Relaxed structures from a DFT study of these cases:
- a 2-atom W cluster on bare β-Si3N4(0001)
- a single W adatom on bare β-Si3N4(0001)
- a 3-atom W cluster on bare β-Si3N4(0001)
- a 4-atom W cluster on bare β-Si3N4(0001)
- a 5-atom W cluster on bare β-Si3N4(0001)
- a 6-atom W cluster on bare β-Si3N4(0001)

They can include metastable forms and reference structures, such as a clean host or a free molecule. Learned potentials proposed many of the starting structures, and made any amorphous part.

A slab (H18N60Si45W5, net moment 2 μB), relaxed in r2SCAN+rVV10 with the first 60 atoms held:
128
Lattice="13.1581 0 0 -6.5791 11.3953 0 0 0 25.8" pbc="T T F"
H 10.907 0.976 2
H 6.859 1.36 2
H 1.971 1.461 2
H 4.328 4.775 2
H 0.28 5.159 2
H 8.55 5.26 2
H -2.251 8.573 2
H 6.859 8.957 2
H 1.971 9.058 2
H 4.547 1.866 2.36
H -0.658 2.726 2.36
H 9.269 3.005 2.36
H -2.032 5.664 2.36
H 5.922 6.525 2.36
H 2.69 6.803 2.36
H 4.547 9.463 2.36
H -0.657 10.323 2.36
H -3.889 10.601 2.36
N 8.772 0 3.197
Si 10.487 0.212 3.197
Si 7.731 1.379 3.197
Si 1.52 2.207 3.197
N -0.204 2.392 3.197
N 4.609 2.426 3.197
N 8.752 2.779 3.197
N 2.193 3.798 3.197
Si 3.908 4.011 3.197
Si 1.152 5.177 3.197
Si 8.099 6.006 3.197
N -1.97 6.225 3.197
N 6.376 6.19 3.197
N 2.173 6.577 3.197
N -4.386 7.597 3.197
Si -2.672 7.809 3.197
Si 7.731 8.975 3.197
Si 1.52 9.804 3.197
N -0.204 9.989 3.197
N 4.609 10.023 3.197
N -4.406 10.375 3.197
N 4.386 0 4.649
N 10.985 1.02 4.649
N 1.97 1.372 4.649
N 6.782 1.406 4.649
Si 5.059 1.591 4.649
Si -1.152 2.42 4.649
Si 9.251 3.586 4.649
N -2.193 3.798 4.649
N 4.406 4.818 4.649
N 0.203 5.205 4.649
N 8.549 5.171 4.649
Si -1.52 5.39 4.649
Si 5.427 6.218 4.649
Si 2.672 7.384 4.649
N 4.386 7.597 4.649
N -2.173 8.617 4.649
N 1.97 8.969 4.649
N 6.782 9.003 4.649
Si 5.059 9.188 4.649
Si -1.152 10.017 4.649
Si -3.908 11.183 4.649
N 8.77 0.009 6.125
Si 10.499 0.197 6.104
Si 7.747 1.411 6.074
Si 1.497 2.199 6.108
N -0.224 2.388 6.103
N 4.655 2.412 6.117
N 8.739 2.826 6.116
N 2.201 3.79 6.124
Si 3.925 3.979 6.073
Si 1.167 5.189 6.069
Si 8.063 6.008 6.073
N -1.923 6.23 6.108
N 6.34 6.155 6.117
N 2.148 6.615 6.109
N 8.765 7.593 6.125
Si -2.666 7.793 6.072
Si 7.735 8.996 6.112
Si 1.5 9.81 6.07
N -0.225 9.948 6.109
N 4.628 10.012 6.099
N -4.403 10.396 6.103
N 10.953 1.03 7.549
N 0.229 5.099 7.539
N 8.576 5.239 7.549
N -2.27 8.644 7.546
N 2.05 9.046 7.539
Si 5.065 9.133 7.546
N 1.972 1.389 7.566
N 6.828 1.354 7.555
Si 5.097 1.584 7.639
Si -1.205 2.454 7.55
Si 9.236 3.628 7.634
N -2.211 3.834 7.576
N 4.327 4.808 7.553
Si -1.495 5.406 7.629
Si 5.401 6.184 7.639
Si 2.65 7.401 7.631
N 4.372 7.57 7.583
N 6.8 8.976 7.57
Si -1.149 9.991 7.634
Si -3.863 11.203 7.557
N -2.163 11.394 7.585
Si 7.98 1.465 8.797
Si 3.842 3.756 8.794
Si 1.395 5.226 8.764
Si 7.906 6.17 8.799
Si -2.758 7.57 8.768
Si 1.378 10.009 8.764
N 4.575 9.995 8.946
N -0.257 2.412 8.98
N 4.623 2.377 9.046
N 8.786 2.83 9.047
N -1.931 6.22 9.03
N 6.321 6.18 9.047
N 2.163 6.608 9.028
N -0.205 9.987 9.024
N -4.346 10.342 8.972
Si 10.595 0.258 9.078
Si 1.468 2.131 9.087
Si 7.665 9.021 9.12
N 8.806 0.028 9.265
N 2.182 3.779 9.254
N 8.757 7.587 9.266
W 5.764 10.258 10.48
W -5.088 11.361 10.498
W -0.623 1.315 10.609
W 4.865 11.373 12.512
W 0.527 0.023 12.795

A slab (H18N60Si45W5), relaxed in r2SCAN+rVV10 with the first 60 atoms held:
128
Lattice="13.1581 0 0 -6.5791 11.3953 0 0 0 25.8" pbc="T T F"
H 10.907 0.976 2
H 6.859 1.36 2
H 1.971 1.461 2
H 4.328 4.775 2
H 0.28 5.159 2
H 8.55 5.26 2
H -2.251 8.573 2
H 6.859 8.957 2
H 1.971 9.058 2
H 4.547 1.866 2.36
H -0.658 2.726 2.36
H 9.269 3.005 2.36
H -2.032 5.664 2.36
H 5.922 6.525 2.36
H 2.69 6.803 2.36
H 4.547 9.463 2.36
H -0.657 10.323 2.36
H -3.889 10.601 2.36
N 8.772 0 3.197
Si 10.487 0.212 3.197
Si 7.731 1.379 3.197
Si 1.52 2.207 3.197
N -0.204 2.392 3.197
N 4.609 2.426 3.197
N 8.752 2.779 3.197
N 2.193 3.798 3.197
Si 3.908 4.011 3.197
Si 1.152 5.177 3.197
Si 8.099 6.006 3.197
N -1.97 6.225 3.197
N 6.376 6.19 3.197
N 2.173 6.577 3.197
N -4.386 7.597 3.197
Si -2.672 7.809 3.197
Si 7.731 8.975 3.197
Si 1.52 9.804 3.197
N -0.204 9.989 3.197
N 4.609 10.023 3.197
N -4.406 10.375 3.197
N 4.386 0 4.649
N 10.985 1.02 4.649
N 1.97 1.372 4.649
N 6.782 1.406 4.649
Si 5.059 1.591 4.649
Si -1.152 2.42 4.649
Si 9.251 3.586 4.649
N -2.193 3.798 4.649
N 4.406 4.818 4.649
N 0.203 5.205 4.649
N 8.549 5.171 4.649
Si -1.52 5.39 4.649
Si 5.427 6.218 4.649
Si 2.672 7.384 4.649
N 4.386 7.597 4.649
N -2.173 8.617 4.649
N 1.97 8.969 4.649
N 6.782 9.003 4.649
Si 5.059 9.188 4.649
Si -1.152 10.017 4.649
Si -3.908 11.183 4.649
N -0.157 9.983 6.041
Si 10.516 0.22 6.145
Si 7.721 1.434 6.138
Si 1.503 2.22 6.094
N -0.211 2.412 6.074
N 4.58 2.401 6.097
N 8.748 2.82 6.111
N 2.192 3.817 6.139
Si 3.903 3.999 6.069
Si 1.147 5.216 6.087
Si 8.057 5.971 6.093
N -1.939 6.212 6.103
N 6.327 6.152 6.128
N 2.156 6.634 6.126
N 8.764 7.55 6.105
Si -2.676 7.761 6.094
Si 7.752 8.943 6.089
Si 1.572 9.837 6.075
N -4.402 10.365 6.058
N 8.779 0.041 6.169
N 4.645 10.023 6.151
Si -1.11 9.874 7.43
N 1.988 1.394 7.519
Si -1.159 2.546 7.517
N 0.187 5.11 7.529
N -2.218 8.609 7.505
N 6.875 8.953 7.549
Si -3.939 11.212 7.466
N 10.96 1.096 7.593
N 6.737 1.468 7.567
Si 5.051 1.586 7.566
Si 9.245 3.582 7.621
N -2.22 3.863 7.615
N 4.349 4.788 7.569
N 8.534 5.164 7.578
N 2.004 9.071 7.589
Si 5.163 9.161 7.617
N -2.172 11.331 7.633
Si -1.543 5.473 7.676
Si 5.413 6.208 7.672
Si 2.65 7.422 7.661
N 4.379 7.618 7.653
Si 3.674 3.832 8.782
Si 1.281 5.245 8.808
Si 7.945 6.199 8.801
Si 1.345 10.069 8.808
N -0.22 2.321 8.902
N 8.859 2.537 8.935
N -4.214 10.294 8.889
N 4.365 2.334 8.991
N 2.16 6.575 9.024
N -0.299 9.969 8.955
Si 9.918 1.167 9.126
Si 1.442 2.023 9.137
N 6.348 6.174 9.058
N -1.882 6.303 9.056
Si 7.743 8.989 9.107
N 5.118 10.067 9.12
N -4.369 7.578 9.239
Si -2.572 7.807 9.157
N 8.579 0.085 9.341
Si 7.365 1.552 9.269
N 2.07 3.786 9.297
W 12.263 0.487 9.472
W -2.22 10.475 9.639
W -4.849 11.373 10.485
W 4.059 1.149 10.647
W 6.213 9.909 10.799

A slab (H18N60Si45W5, net moment 2 μB), relaxed in PBEsol with the first 60 atoms held:
128
Lattice="13.1581 0 0 -6.5791 11.3953 0 0 0 25.8" pbc="T T F"
H 10.907 0.976 2
H 6.859 1.36 2
H 1.971 1.461 2
H 4.328 4.775 2
H 0.28 5.159 2
H 8.55 5.26 2
H -2.251 8.573 2
H 6.859 8.957 2
H 1.971 9.058 2
H 4.547 1.866 2.36
H -0.658 2.726 2.36
H 9.269 3.005 2.36
H -2.032 5.664 2.36
H 5.922 6.525 2.36
H 2.69 6.803 2.36
H 4.547 9.463 2.36
H -0.657 10.323 2.36
H -3.889 10.601 2.36
N 8.772 0 3.197
Si 10.487 0.212 3.197
Si 7.731 1.379 3.197
Si 1.52 2.207 3.197
N -0.204 2.392 3.197
N 4.609 2.426 3.197
N 8.752 2.779 3.197
N 2.193 3.798 3.197
Si 3.908 4.011 3.197
Si 1.152 5.177 3.197
Si 8.099 6.006 3.197
N -1.97 6.225 3.197
N 6.376 6.19 3.197
N 2.173 6.577 3.197
N -4.386 7.597 3.197
Si -2.672 7.809 3.197
Si 7.731 8.975 3.197
Si 1.52 9.804 3.197
N -0.204 9.989 3.197
N 4.609 10.023 3.197
N -4.406 10.375 3.197
N 4.386 0 4.649
N 10.985 1.02 4.649
N 1.97 1.372 4.649
N 6.782 1.406 4.649
Si 5.059 1.591 4.649
Si -1.152 2.42 4.649
Si 9.251 3.586 4.649
N -2.193 3.798 4.649
N 4.406 4.818 4.649
N 0.203 5.205 4.649
N 8.549 5.171 4.649
Si -1.52 5.39 4.649
Si 5.427 6.218 4.649
Si 2.672 7.384 4.649
N 4.386 7.597 4.649
N -2.173 8.617 4.649
N 1.97 8.969 4.649
N 6.782 9.003 4.649
Si 5.059 9.188 4.649
Si -1.152 10.017 4.649
Si -3.908 11.183 4.649
N 8.74 2.721 6.045
Si 10.509 0.174 6.082
Si 7.706 1.32 6.108
Si 1.504 2.196 6.124
N -0.24 2.394 6.135
N 4.649 2.425 6.114
N 2.201 3.784 6.138
Si 3.927 4.003 6.088
Si 1.182 5.185 6.093
Si 8.067 6.019 6.105
N -1.986 6.217 6.07
N 6.351 6.162 6.116
N 2.182 6.593 6.104
N -4.385 7.608 6.139
Si -2.674 7.819 6.118
Si 7.738 9.002 6.085
Si 1.509 9.774 6.128
N -0.219 9.992 6.117
N 4.658 10.005 6.128
N -4.41 10.411 6.117
N 2.208 11.367 6.152
Si 9.11 3.557 7.456
N 4.307 4.883 7.548
N 0.202 5.166 7.514
N 8.568 5.162 7.524
Si -1.485 5.372 7.463
N 4.367 0.023 7.595
N 10.947 1.021 7.57
N 1.89 1.389 7.61
N 6.821 1.411 7.6
Si -1.141 2.379 7.632
Si 2.719 7.387 7.579
N 4.421 7.577 7.64
N -2.148 8.56 7.604
N 6.816 8.928 7.555
N 2.003 8.978 7.579
Si -1.198 10.039 7.578
Si 5.062 1.618 7.652
N 10.905 3.779 7.677
Si 5.494 6.197 7.693
Si 5.095 9.167 7.66
Si -3.94 11.195 7.662
Si 3.774 3.835 8.776
Si -5.157 8.954 8.784
Si 3.83 11.343 8.798
N -2.119 6.036 8.914
N 4.513 2.418 9.03
N 2.081 6.612 8.983
N -0.183 10.053 8.985
N -4.338 10.327 9.05
Si 7.771 1.411 9.075
Si 1.511 2.205 9.118
N -0.232 2.572 9.108
N 8.864 2.796 9.051
Si 1.002 5.229 9.096
Si 8.074 5.915 9.128
N 6.429 6.111 9.066
Si -2.611 7.74 9.133
Si 1.533 9.682 9.127
N 4.638 9.975 9.073
N 2.134 3.87 9.264
N -4.354 7.546 9.272
N 2.203 11.37 9.278
W 10.152 4.191 9.637
W -0.629 8.783 10.372
W -0.897 6.013 10.541
W 1.264 7.454 10.56
W -0.992 3.534 10.695

A slab (H18N60Si45W5, net moment 2 μB), relaxed in rev-vdW-DF2 with the first 60 atoms held:
128
Lattice="13.1581 0 0 -6.5791 11.3953 0 0 0 25.8" pbc="T T F"
H 10.907 0.976 2
H 6.859 1.36 2
H 1.971 1.461 2
H 4.328 4.775 2
H 0.28 5.159 2
H 8.55 5.26 2
H -2.251 8.573 2
H 6.859 8.957 2
H 1.971 9.058 2
H 4.547 1.866 2.36
H -0.658 2.726 2.36
H 9.269 3.005 2.36
H -2.032 5.664 2.36
H 5.922 6.525 2.36
H 2.69 6.803 2.36
H 4.547 9.463 2.36
H -0.657 10.323 2.36
H -3.889 10.601 2.36
N 8.772 0 3.197
Si 10.487 0.212 3.197
Si 7.731 1.379 3.197
Si 1.52 2.207 3.197
N -0.204 2.392 3.197
N 4.609 2.426 3.197
N 8.752 2.779 3.197
N 2.193 3.798 3.197
Si 3.908 4.011 3.197
Si 1.152 5.177 3.197
Si 8.099 6.006 3.197
N -1.97 6.225 3.197
N 6.376 6.19 3.197
N 2.173 6.577 3.197
N -4.386 7.597 3.197
Si -2.672 7.809 3.197
Si 7.731 8.975 3.197
Si 1.52 9.804 3.197
N -0.204 9.989 3.197
N 4.609 10.023 3.197
N -4.406 10.375 3.197
N 4.386 0 4.649
N 10.985 1.02 4.649
N 1.97 1.372 4.649
N 6.782 1.406 4.649
Si 5.059 1.591 4.649
Si -1.152 2.42 4.649
Si 9.251 3.586 4.649
N -2.193 3.798 4.649
N 4.406 4.818 4.649
N 0.203 5.205 4.649
N 8.549 5.171 4.649
Si -1.52 5.39 4.649
Si 5.427 6.218 4.649
Si 2.672 7.384 4.649
N 4.386 7.597 4.649
N -2.173 8.617 4.649
N 1.97 8.969 4.649
N 6.782 9.003 4.649
Si 5.059 9.188 4.649
Si -1.152 10.017 4.649
Si -3.908 11.183 4.649
Si 10.511 0.174 6.089
Si 7.708 1.323 6.113
Si 1.504 2.196 6.131
N -0.242 2.394 6.141
N 4.65 2.424 6.12
N 8.743 2.726 6.053
N 2.199 3.785 6.139
Si 3.928 4.003 6.094
Si 1.179 5.187 6.099
Si 8.065 6.018 6.111
N -1.983 6.213 6.079
N 6.348 6.163 6.122
N 2.18 6.597 6.111
N -4.383 7.607 6.141
Si -2.67 7.817 6.124
Si 7.739 9.003 6.091
Si 1.507 9.774 6.133
N -0.222 9.992 6.123
N 4.661 10.005 6.134
N -4.408 10.413 6.123
N 2.208 11.368 6.152
Si 9.107 3.563 7.467
N 0.204 5.17 7.529
N 8.561 5.167 7.538
Si -1.484 5.374 7.48
N 4.369 0.023 7.603
N 10.947 1.019 7.581
N 1.89 1.394 7.623
N 6.827 1.409 7.61
Si -1.139 2.376 7.645
N 4.308 4.876 7.559
Si 2.715 7.392 7.591
N 4.419 7.581 7.645
N -2.144 8.553 7.616
N 6.823 8.929 7.567
N 1.996 8.982 7.591
Si -1.197 10.036 7.59
Si 5.07 1.618 7.662
N 10.905 3.779 7.696
Si 5.487 6.194 7.703
Si 5.103 9.168 7.67
Si -3.94 11.2 7.671
Si 3.792 3.84 8.812
Si -5.166 8.962 8.818
Si 3.849 11.354 8.834
N -2.104 6.035 8.944
N 4.532 2.418 9.047
N 2.086 6.62 9.004
N -0.188 10.048 9.007
Si 7.759 1.413 9.105
Si 1.508 2.194 9.146
N -0.238 2.553 9.132
N 8.86 2.795 9.059
Si 1.018 5.232 9.108
N 6.416 6.114 9.086
Si 1.533 9.689 9.143
N 4.646 9.974 9.089
N -4.334 10.333 9.065
Si 8.062 5.914 9.158
Si -2.603 7.739 9.152
N 2.143 3.864 9.28
N -4.352 7.549 9.286
N 2.211 11.373 9.289
W 10.143 4.187 9.675
W -0.637 8.803 10.43
W -0.877 5.986 10.588
W 1.274 7.467 10.601
W -1.011 3.495 10.746

A slab (H18N60Si45W5), relaxed in PBEsol with the first 60 atoms held:
128
Lattice="13.1581 0 0 -6.5791 11.3953 0 0 0 25.8" pbc="T T F"
H 10.907 0.976 2
H 6.859 1.36 2
H 1.971 1.461 2
H 4.328 4.775 2
H 0.28 5.159 2
H 8.55 5.26 2
H -2.251 8.573 2
H 6.859 8.957 2
H 1.971 9.058 2
H 4.547 1.866 2.36
H -0.658 2.726 2.36
H 9.269 3.005 2.36
H -2.032 5.664 2.36
H 5.922 6.525 2.36
H 2.69 6.803 2.36
H 4.547 9.463 2.36
H -0.657 10.323 2.36
H -3.889 10.601 2.36
N 8.772 0 3.197
Si 10.487 0.212 3.197
Si 7.731 1.379 3.197
Si 1.52 2.207 3.197
N -0.204 2.392 3.197
N 4.609 2.426 3.197
N 8.752 2.779 3.197
N 2.193 3.798 3.197
Si 3.908 4.011 3.197
Si 1.152 5.177 3.197
Si 8.099 6.006 3.197
N -1.97 6.225 3.197
N 6.376 6.19 3.197
N 2.173 6.577 3.197
N -4.386 7.597 3.197
Si -2.672 7.809 3.197
Si 7.731 8.975 3.197
Si 1.52 9.804 3.197
N -0.204 9.989 3.197
N 4.609 10.023 3.197
N -4.406 10.375 3.197
N 4.386 0 4.649
N 10.985 1.02 4.649
N 1.97 1.372 4.649
N 6.782 1.406 4.649
Si 5.059 1.591 4.649
Si -1.152 2.42 4.649
Si 9.251 3.586 4.649
N -2.193 3.798 4.649
N 4.406 4.818 4.649
N 0.203 5.205 4.649
N 8.549 5.171 4.649
Si -1.52 5.39 4.649
Si 5.427 6.218 4.649
Si 2.672 7.384 4.649
N 4.386 7.597 4.649
N -2.173 8.617 4.649
N 1.97 8.969 4.649
N 6.782 9.003 4.649
Si 5.059 9.188 4.649
Si -1.152 10.017 4.649
Si -3.908 11.183 4.649
Si 10.472 0.202 6.079
Si 7.725 1.412 6.117
Si 1.518 2.225 6.079
N -0.215 2.359 6.113
N 4.589 2.4 6.092
N 8.785 2.775 6.092
Si 3.939 3.999 6.117
Si 1.161 5.215 6.089
Si 8.073 5.985 6.117
N -1.932 6.202 6.126
N 6.363 6.221 6.092
N 2.174 6.621 6.126
Si -2.644 7.783 6.089
Si 7.747 8.968 6.079
Si 1.482 9.794 6.089
N -0.242 9.968 6.126
N 4.643 10.03 6.113
N -4.429 10.402 6.113
N 2.205 3.83 6.157
N -4.364 7.571 6.157
N 2.159 11.39 6.157
N 10.864 1.065 7.545
N 2.069 1.454 7.545
N 6.803 8.877 7.545
Si 5.012 1.564 7.578
N 6.774 1.579 7.578
Si -1.143 2.386 7.637
Si 9.297 3.559 7.578
N -2.169 3.786 7.615
N 4.559 4.739 7.578
N 0.23 5.148 7.569
N 8.404 5.078 7.578
Si 5.427 6.273 7.578
N 4.385 7.624 7.615
N -2.236 8.622 7.569
N 2.006 9.021 7.569
Si 5.084 9.213 7.637
Si -3.942 11.193 7.637
N -2.216 11.381 7.616
Si -1.502 5.382 7.654
Si 2.669 7.404 7.654
Si -1.168 10.005 7.654
W 6.579 3.798 8.424
Si 1.343 2.378 8.78
Si 1.397 5.211 8.814
Si -2.765 7.58 8.814
Si -5.192 9.043 8.78
Si 1.367 10 8.814
Si 3.848 11.37 8.78
N 4.766 2.543 8.966
N 8.572 2.857 8.965
N 6.398 5.996 8.966
N -0.244 2.323 9.054
N -2.023 6.165 9.053
N 2.252 6.561 9.053
N 4.689 10.022 9.054
N -0.229 10.066 9.053
N -4.446 10.445 9.054
N 8.798 0.011 9.298
Si 7.625 1.42 9.263
N 2.19 3.771 9.298
Si 3.996 4.082 9.263
Si 8.115 5.894 9.263
N 8.75 7.614 9.298
W 5.959 2.417 10.752
W 8.085 3.952 10.752
W 5.693 5.026 10.752
W 6.579 3.798 12.638

A slab (H18N60Si45W5), relaxed in rev-vdW-DF2 with the first 60 atoms held:
128
Lattice="13.1581 0 0 -6.5791 11.3953 0 0 0 25.8" pbc="T T F"
H 10.907 0.976 2
H 6.859 1.36 2
H 1.971 1.461 2
H 4.328 4.775 2
H 0.28 5.159 2
H 8.55 5.26 2
H -2.251 8.573 2
H 6.859 8.957 2
H 1.971 9.058 2
H 4.547 1.866 2.36
H -0.658 2.726 2.36
H 9.269 3.005 2.36
H -2.032 5.664 2.36
H 5.922 6.525 2.36
H 2.69 6.803 2.36
H 4.547 9.463 2.36
H -0.657 10.323 2.36
H -3.889 10.601 2.36
N 8.772 0 3.197
Si 10.487 0.212 3.197
Si 7.731 1.379 3.197
Si 1.52 2.207 3.197
N -0.204 2.392 3.197
N 4.609 2.426 3.197
N 8.752 2.779 3.197
N 2.193 3.798 3.197
Si 3.908 4.011 3.197
Si 1.152 5.177 3.197
Si 8.099 6.006 3.197
N -1.97 6.225 3.197
N 6.376 6.19 3.197
N 2.173 6.577 3.197
N -4.386 7.597 3.197
Si -2.672 7.809 3.197
Si 7.731 8.975 3.197
Si 1.52 9.804 3.197
N -0.204 9.989 3.197
N 4.609 10.023 3.197
N -4.406 10.375 3.197
N 4.386 0 4.649
N 10.985 1.02 4.649
N 1.97 1.372 4.649
N 6.782 1.406 4.649
Si 5.059 1.591 4.649
Si -1.152 2.42 4.649
Si 9.251 3.586 4.649
N -2.193 3.798 4.649
N 4.406 4.818 4.649
N 0.203 5.205 4.649
N 8.549 5.171 4.649
Si -1.52 5.39 4.649
Si 5.427 6.218 4.649
Si 2.672 7.384 4.649
N 4.386 7.597 4.649
N -2.173 8.617 4.649
N 1.97 8.969 4.649
N 6.782 9.003 4.649
Si 5.059 9.188 4.649
Si -1.152 10.017 4.649
Si -3.908 11.183 4.649
Si 10.474 0.201 6.085
Si 7.725 1.411 6.123
Si 1.516 2.224 6.085
N -0.218 2.357 6.12
N 4.593 2.399 6.099
N 8.783 2.778 6.099
Si 3.938 4 6.123
Si 1.161 5.215 6.094
Si 8.073 5.985 6.123
N -1.933 6.201 6.132
N 6.36 6.218 6.099
N 2.175 6.621 6.132
Si -2.643 7.782 6.094
Si 7.747 8.971 6.085
Si 1.482 9.793 6.094
N -0.243 9.969 6.132
N 4.647 10.028 6.12
N -4.429 10.406 6.12
N 2.204 3.829 6.156
N -4.365 7.572 6.156
N 2.161 11.39 6.157
N 10.865 1.056 7.559
N 2.061 1.458 7.559
Si 5.012 1.562 7.59
N 6.776 1.566 7.59
Si -1.147 2.379 7.649
Si 9.299 3.56 7.59
N -2.167 3.786 7.624
N 4.547 4.744 7.59
N 8.414 5.085 7.591
N 0.233 5.151 7.578
Si 5.425 6.274 7.59
N 4.384 7.626 7.624
N -2.236 8.618 7.578
N 6.811 8.881 7.559
N 2.002 9.022 7.578
Si 5.092 9.213 7.649
Si -3.945 11.199 7.649
N -2.218 11.379 7.624
Si -1.497 5.382 7.664
Si 2.666 7.408 7.664
Si -1.17 10.001 7.664
W 6.579 3.799 8.446
Si 1.339 2.364 8.816
Si 1.375 5.224 8.849
Si -2.743 7.592 8.849
Si -5.202 9.054 8.816
Si 1.367 9.975 8.849
Si 3.862 11.374 8.816
N 4.755 2.536 8.983
N 8.584 2.85 8.982
N 6.398 6.01 8.983
N -0.253 2.318 9.073
N -2.01 6.166 9.07
N 2.244 6.571 9.07
N 4.698 10.018 9.073
N -0.234 10.054 9.07
N -4.446 10.455 9.073
Si 7.634 1.412 9.281
N 2.175 3.775 9.311
Si 3.985 4.078 9.281
Si 8.118 5.905 9.281
N -4.398 7.624 9.311
N 2.222 11.392 9.311
W 5.963 2.405 10.788
W 8.094 3.962 10.788
W 5.68 5.029 10.788
W 6.579 3.799 12.683

A slab (H18N60Si45W6), relaxed in r2SCAN+rVV10 with the first 60 atoms held:
129
Lattice="13.1581 0 0 -6.5791 11.3953 0 0 0 25.8" pbc="T T F"
H 10.907 0.976 2
H 6.859 1.36 2
H 1.971 1.461 2
H 4.328 4.775 2
H 0.28 5.159 2
H 8.55 5.26 2
H -2.251 8.573 2
H 6.859 8.957 2
H 1.971 9.058 2
H 4.547 1.866 2.36
H -0.658 2.726 2.36
H 9.269 3.005 2.36
H -2.032 5.664 2.36
H 5.922 6.525 2.36
H 2.69 6.803 2.36
H 4.547 9.463 2.36
H -0.657 10.323 2.36
H -3.889 10.601 2.36
N 8.772 0 3.197
Si 10.487 0.212 3.197
Si 7.731 1.379 3.197
Si 1.52 2.207 3.197
N -0.204 2.392 3.197
N 4.609 2.426 3.197
N 8.752 2.779 3.197
N 2.193 3.798 3.197
Si 3.908 4.011 3.197
Si 1.152 5.177 3.197
Si 8.099 6.006 3.197
N -1.97 6.225 3.197
N 6.376 6.19 3.197
N 2.173 6.577 3.197
N -4.386 7.597 3.197
Si -2.672 7.809 3.197
Si 7.731 8.975 3.197
Si 1.52 9.804 3.197
N -0.204 9.989 3.197
N 4.609 10.023 3.197
N -4.406 10.375 3.197
N 4.386 0 4.649
N 10.985 1.02 4.649
N 1.97 1.372 4.649
N 6.782 1.406 4.649
Si 5.059 1.591 4.649
Si -1.152 2.42 4.649
Si 9.251 3.586 4.649
N -2.193 3.798 4.649
N 4.406 4.818 4.649
N 0.203 5.205 4.649
N 8.549 5.171 4.649
Si -1.52 5.39 4.649
Si 5.427 6.218 4.649
Si 2.672 7.384 4.649
N 4.386 7.597 4.649
N -2.173 8.617 4.649
N 1.97 8.969 4.649
N 6.782 9.003 4.649
Si 5.059 9.188 4.649
Si -1.152 10.017 4.649
Si -3.908 11.183 4.649
Si 10.487 0.189 6.063
Si 7.723 1.398 6.085
Si 1.494 2.211 6.075
N -0.235 2.364 6.109
N 4.646 2.424 6.107
N 8.722 2.818 6.111
N 2.18 3.8 6.114
Si 3.909 3.981 6.104
Si 1.152 5.185 6.11
Si 8.133 6.021 6.071
N -1.971 6.201 6.112
N 6.409 6.194 6.059
N 2.187 6.589 6.081
N -4.371 7.614 6.137
Si -2.634 7.803 6.123
Si 7.765 9.014 6.073
Si 1.478 9.804 6.103
N -0.234 9.981 6.111
N 4.652 10.009 6.129
N -4.414 10.424 6.12
N 2.193 11.393 6.128
N 10.935 0.995 7.537
N 6.782 1.304 7.544
N 1.997 1.441 7.54
N 4.364 4.855 7.515
Si 5.458 6.143 7.468
Si 2.695 7.427 7.492
N 1.989 8.988 7.538
N 4.375 0.041 7.609
Si -1.159 2.398 7.635
Si 9.223 3.577 7.643
N 10.941 3.766 7.576
N 0.223 5.226 7.569
N 8.536 5.22 7.577
Si -1.522 5.337 7.583
N 4.447 7.6 7.641
N -2.198 8.617 7.577
N 6.841 8.953 7.568
Si 5.138 9.207 7.617
Si -1.193 10.054 7.597
Si -3.911 11.242 7.645
Si 5.039 1.655 7.679
Si 10.375 0.028 8.783
Si 7.917 1.386 8.792
Si 1.352 2.414 8.78
Si 7.94 6.213 8.813
Si -5.155 9.076 8.82
N 2.37 6.513 8.908
N -0.243 2.363 9.031
N 4.645 2.52 9.031
N 8.771 2.731 9.022
N -2.059 6.139 9.001
N 6.295 6.208 9.022
N -0.22 9.993 9.005
Si 3.945 4.015 9.119
Si 1.138 5.252 9.099
Si -2.521 7.806 9.116
Si 1.459 9.616 9.115
N 4.612 10.006 9.063
N -4.379 10.45 9.058
N 2.159 3.817 9.226
N -4.378 7.617 9.282
N 2.171 11.329 9.266
W 4.354 6.59 9.822
W -0.712 6.373 10.468
W 1.689 7.523 10.579
W -0.612 8.73 10.551
W 3.807 8.899 10.759
W 3.761 6.969 12.089
